Relaxed structures: Pc Ag2ZnSiS4(010) on C2/c BiVO4(110)

2 cells of Ag2ZnSiS4(010) on 3 of BiVO4(110), with [001] along [1-1-2]; the film is strained by −1.1% and −2.6% in the plane and +2.3% along its normal. The learned potential PET-MAD placed the film on the substrate, for up to three pairs of terminations. DFT then relaxed up to 6 Å on each side of the interface, with the rest of the substrate held and the rest of the film rigid, and the same atoms of each slab alone.

The interface (24 Ag, 24 Bi, 96 O, 48 S, 12 Si, 24 V and 12 Zn atoms), relaxed in r2SCAN+rVV10:
240
Lattice="-7.6648 6.323 0 -7.6664 -6.323 0 0 0 51.2" pbc="T T F"
O -9.778 -2.325 6.703
O -4.667 -2.325 6.703
O -7.222 3.998 6.703
Bi -6.342 -4.201 6.936
Bi -8.897 2.122 6.936
Bi -3.786 2.122 6.936
O -13.42 -0.037 7.115
O -8.31 -0.037 7.115
O -3.199 -0.037 7.115
O -8.209 -5.301 7.579
O -10.763 1.022 7.579
O -5.652 1.022 7.579
V -8.828 -1.511 7.779
V -3.718 -1.511 7.779
V -6.272 4.812 7.779
O -7.395 -2.547 8.073
O -9.949 3.776 8.073
O -4.839 3.776 8.073
O -5.26 -4.105 8.787
O -7.814 2.218 8.787
O -2.704 2.218 8.787
V -8.96 -5.154 9.078
V -11.514 1.169 9.078
V -6.404 1.169 9.078
O -9.644 -1.286 9.317
O -4.534 -1.286 9.317
O -7.088 5.037 9.317
O -12.183 -0.229 9.845
O -7.072 -0.229 9.845
O -1.962 -0.229 9.845
O -7.771 -4.564 10.113
O -10.325 1.76 10.113
O -5.215 1.76 10.113
Bi -11.449 -2.432 10.173
Bi -6.339 -2.432 10.173
Bi -8.893 3.891 10.173
Bi -14.027 0.146 11.423
Bi -8.916 0.146 11.423
Bi -3.806 0.146 11.423
O -10.191 -4.097 11.538
O -5.08 -4.097 11.538
O -7.635 2.226 11.538
O -8.228 -2.155 11.767
O -3.117 -2.155 11.767
O -5.672 4.168 11.767
O -10.783 -1.178 12.199
O -5.672 -1.178 12.199
O -8.227 5.145 12.199
V -8.941 -3.512 12.556
V -11.495 2.811 12.556
V -6.385 2.811 12.556
O -7.664 -4.643 12.846
O -10.218 1.681 12.846
O -5.108 1.681 12.846
O -12.773 0.281 13.443
O -7.663 0.281 13.443
O -2.552 0.281 13.443
V -11.496 -0.85 13.734
V -6.385 -0.85 13.734
V -1.275 -0.85 13.734
O -9.654 -3.183 14.091
O -4.543 -3.183 14.091
O -7.098 3.14 14.091
O -12.209 -2.207 14.523
O -7.099 -2.207 14.523
O -9.653 4.116 14.523
O -10.219 -0.305 14.766
O -5.108 -0.305 14.766
O -7.663 6.018 14.766
Bi -6.386 -4.543 14.898
Bi -8.941 1.78 14.898
Bi -3.83 1.78 14.898
Bi -8.941 -1.89 16.072
Bi -3.831 -1.89 16.072
Bi -6.385 4.433 16.072
O -12.774 0.195 16.203
O -7.663 0.195 16.203
O -2.553 0.195 16.203
O -8.229 -4.226 16.447
O -10.784 2.097 16.447
O -5.673 2.097 16.447
O -10.784 -3.249 16.879
O -5.674 -3.249 16.879
O -8.228 3.074 16.879
V -11.497 0.74 17.235
V -6.386 0.74 17.235
V -1.276 0.74 17.235
O -10.22 -0.391 17.526
O -5.109 -0.391 17.526
O -7.664 5.932 17.526
O -12.775 -1.79 18.123
O -7.664 -1.79 18.123
O -2.554 -1.79 18.123
V -11.498 -2.921 18.414
V -6.387 -2.921 18.414
V -8.941 3.402 18.414
O -12.21 1.069 18.77
O -7.099 1.069 18.77
O -1.989 1.069 18.77
O -7.06 -4.291 19.184
O -9.62 2.029 19.17
O -4.518 2.022 19.153
O -10.219 -2.381 19.445
O -5.115 -2.348 19.433
O -7.691 3.988 19.444
Bi -14.074 -0.294 19.535
Bi -3.856 -0.314 19.523
Bi -8.971 -0.295 19.555
Bi -6.432 2.311 20.72
O -12.699 -1.925 20.815
Bi -11.542 2.301 20.792
Bi -8.968 -3.984 20.859
O -7.581 -1.91 20.887
O -2.507 -1.862 20.872
O -5.691 0.05 21.067
O -10.8 0.072 21.056
O -0.587 0.087 21.099
O -8.211 1.139 21.6
O -13.284 1.145 21.735
V -11.477 -1.332 21.841
O -3.089 1.212 21.769
V -6.367 -1.312 21.908
V -8.94 5.045 21.884
O -5.066 -2.459 22.232
O -10.126 -2.406 22.191
O -7.577 3.956 22.203
O -5.45 2.364 22.82
O -10.373 2.461 22.842
O -7.745 -3.906 23.025
V -9 1.396 23.13
V -4.078 1.336 23.185
V -6.371 -4.95 23.285
O -12.242 -1.141 23.319
O -7.172 -1.078 23.391
O -2.022 -1.023 23.382
O -4.656 -0.177 23.649
O -14.659 -0.09 23.79
O -9.637 -0.049 23.752
Bi -6.426 4.044 24.038
Bi -3.789 -2.191 24.051
Bi -8.958 -2.086 24.134
O -7.987 2.12 24.259
O -12.952 1.957 24.541
O -3.41 2.066 24.57
Zn -12.066 1.337 26.193
S -11.474 -0.893 26.337
S -8.122 5.18 26.32
S -8.023 -0.868 26.501
Zn -3.817 1.648 26.451
S -3.878 -0.66 26.577
Ag -7.896 1.617 26.62
Ag -7.892 -5.149 26.903
S -10.162 2.593 26.99
Si -2.183 -1.647 27.391
S -9.752 -3.611 27.462
Si -9.776 -1.472 27.507
Ag -5.917 -1.629 27.633
Ag -5.921 4.806 27.582
S -5.758 2.249 27.719
S -5.859 -4.097 27.822
Ag -9.75 1.695 29.316
S -2.117 -1.066 29.45
S -9.819 -0.818 29.52
Ag -2.086 1.429 29.666
Si -5.938 1.581 29.759
Si -5.956 -4.742 29.851
S -13.763 -0.539 29.896
S -6.088 -0.53 29.899
S -7.687 -3.884 30.74
Zn -7.982 -1.564 30.694
S -7.695 2.387 30.654
Zn -7.94 4.692 30.713
Ag -11.768 -1.72 30.815
Ag -4.123 -1.723 30.832
S -11.848 2.136 30.884
S -4.213 2.154 30.883
S -8.045 -0.968 32.955
S -8.044 5.355 32.955
Ag -7.823 -4.814 33.09
S -11.526 -0.732 33.128
S -3.861 -0.732 33.128
Ag -7.822 1.509 33.09
Zn -11.757 1.578 33.161
Zn -4.091 1.579 33.161
S -9.886 -3.684 33.961
Si -9.79 -1.566 34.026
Si -2.124 -1.566 34.026
S -9.885 2.639 33.961
Ag -5.944 -1.563 34.276
Ag -5.944 4.76 34.276
S -5.863 -4.067 34.484
S -5.862 2.256 34.484
S -9.704 -0.905 36.052
S -2.038 -0.905 36.052
Ag -9.769 1.598 36.266
Ag -2.104 1.598 36.266
Si -5.955 -4.724 36.51
Si -5.954 1.599 36.51
S -13.725 -0.519 36.575
S -6.06 -0.519 36.575
S -7.691 -3.888 37.407
Ag -11.664 -1.658 37.443
Ag -3.999 -1.658 37.443
Zn -7.933 -1.578 37.378
S -7.69 2.435 37.407
Zn -7.932 4.745 37.378
S -11.873 2.187 37.581
S -4.208 2.187 37.581
S -8.035 -0.959 39.623
S -8.034 5.364 39.623
Ag -7.817 -4.801 39.774
S -11.594 -0.701 39.79
S -3.929 -0.701 39.79
Ag -7.816 1.523 39.774
Zn -11.805 1.628 39.87
Zn -4.139 1.628 39.87
S -9.894 -3.651 40.617
Si -9.828 -1.527 40.628
Si -2.163 -1.527 40.628
S -9.894 2.672 40.617
Ag -5.953 -1.532 41.138
Ag -5.952 4.791 41.138
S -5.911 -4.072 41.227
S -5.91 2.251 41.227
S -9.67 -0.756 42.616
S -2.005 -0.756 42.616
Ag -9.968 1.809 43.04
Ag -2.302 1.809 43.04
Si -5.963 -4.688 43.316
Zn -7.811 -1.817 43.35
Si -5.963 1.635 43.316
Zn -7.81 4.506 43.35
S -13.659 -0.509 43.507
S -5.993 -0.509 43.507
Ag -11.581 -1.985 43.559
Ag -3.916 -1.985 43.559
S -7.751 -3.892 44.165
S -7.75 2.431 44.165
S -11.982 2.137 44.494
S -4.317 2.137 44.494

The strained slab of Pc Ag2ZnSiS4(010) alone (24 Ag, 48 S, 12 Si and 12 Zn atoms), relaxed in r2SCAN+rVV10:
96
Lattice="-7.6648 6.323 0 -7.6664 -6.323 0 0 0 32" pbc="T T F"
S -8.131 -1.039 6.783
S -8.13 5.284 6.784
S -11.574 -0.743 7.102
S -3.909 -0.744 7.102
Ag -7.745 -5.158 7.709
Ag -7.744 1.165 7.709
S -9.804 -3.683 7.769
S -9.803 2.64 7.77
Zn -11.62 1.333 7.93
Zn -3.955 1.333 7.93
Si -9.783 -1.533 7.961
Si -2.117 -1.534 7.961
Ag -6.113 -1.378 8.225
Ag -6.112 4.945 8.225
S -5.831 -3.932 8.641
S -5.83 2.391 8.641
S -9.737 -0.914 10.044
S -2.071 -0.914 10.044
Ag -9.786 1.622 10.135
Ag -2.12 1.622 10.134
Si -5.99 -4.696 10.632
S -13.727 -0.498 10.642
S -6.061 -0.498 10.642
Si -5.989 1.627 10.632
Zn -7.969 -1.548 11.402
Zn -7.968 4.775 11.402
S -7.761 -3.882 11.471
Ag -11.652 -1.646 11.489
Ag -3.987 -1.646 11.489
S -7.76 2.441 11.471
S -11.869 2.199 11.646
S -4.203 2.199 11.646
S -8.044 -0.977 13.688
S -8.044 5.346 13.688
Ag -7.823 -4.823 13.823
Ag -7.822 1.5 13.823
S -11.526 -0.741 13.86
S -3.86 -0.741 13.86
Zn -11.756 1.57 13.893
Zn -4.091 1.57 13.893
S -9.885 -3.693 14.693
S -9.884 2.63 14.693
Si -9.789 -1.575 14.759
Si -2.124 -1.575 14.759
Ag -5.944 -1.572 15.009
Ag -5.943 4.751 15.009
S -5.863 -4.076 15.217
S -5.862 2.247 15.217
S -9.703 -0.914 16.784
S -2.038 -0.914 16.784
Ag -9.769 1.589 16.999
Ag -2.103 1.589 16.999
Si -5.955 -4.733 17.242
Si -5.954 1.59 17.242
S -13.725 -0.528 17.307
S -6.059 -0.528 17.307
S -7.691 -3.897 18.139
Zn -7.932 -1.586 18.11
S -7.69 2.427 18.139
Zn -7.931 4.737 18.11
Ag -11.664 -1.667 18.175
Ag -3.998 -1.667 18.175
S -11.873 2.178 18.314
S -4.207 2.178 18.314
S -8.035 -0.968 20.356
S -8.034 5.355 20.356
Ag -7.816 -4.809 20.507
S -11.594 -0.71 20.522
S -3.928 -0.71 20.522
Ag -7.816 1.514 20.507
Zn -11.804 1.62 20.603
Zn -4.139 1.62 20.603
S -9.894 -3.66 21.349
S -9.893 2.663 21.349
Si -9.828 -1.536 21.361
Si -2.162 -1.536 21.361
Ag -5.953 -1.541 21.871
Ag -5.952 4.782 21.871
S -5.911 -4.081 21.96
S -5.91 2.242 21.96
S -9.67 -0.765 23.349
S -2.004 -0.765 23.349
Ag -9.967 1.8 23.772
Ag -2.302 1.8 23.772
Si -5.963 -4.697 24.049
Si -5.962 1.627 24.049
Zn -7.811 -1.826 24.082
Zn -7.81 4.497 24.082
S -13.658 -0.518 24.24
S -5.993 -0.518 24.24
Ag -11.581 -1.994 24.291
Ag -3.915 -1.994 24.291
S -7.751 -3.901 24.897
S -7.75 2.422 24.897
S -11.982 2.128 25.227
S -4.316 2.128 25.227
